Relaxed crystal structures

CeRh5As3 (Cmcm), relaxed in PBE:
{"group": "Cmcm", "cell": {"a": 3.979, "b": 12.595, "c": 12.502}, "sites": [["Ce", "4c", 0, 0.8463, 0.25], ["Rh", "8f", 0, 0.5587, 0.1406], ["Rh", "8f", 0, 0.2037, 0.0746], ["Rh", "4a", 0, 0, 0], ["As", "8f", 0, 0.3857, 0.0475], ["As", "4c", 0, 0.1117, 0.25]]}

CeNi4IrAs3 (Cmc21), relaxed in PBE:
{"group": "Cmc2_1", "cell": {"a": 3.8, "b": 12.357, "c": 11.859}, "sites": [["Ce", "4a", 0, 0.8303, 0.243], ["Ni", "4a", 0, 0.564, 0.1398], ["Ni", "4a", 0, 0.5425, 0.3511], ["Ir", "4a", 0, 0.211, 0.0769], ["Ni", "4a", 0, 0.1838, 0.4367], ["Ni", "4a", 0, 0.015, -0.0082], ["As", "4a", 0, 0.4, 0.0409], ["As", "4a", 0, 0.3688, 0.4447], ["As", "4a", 0, 0.1081, 0.2554]]}
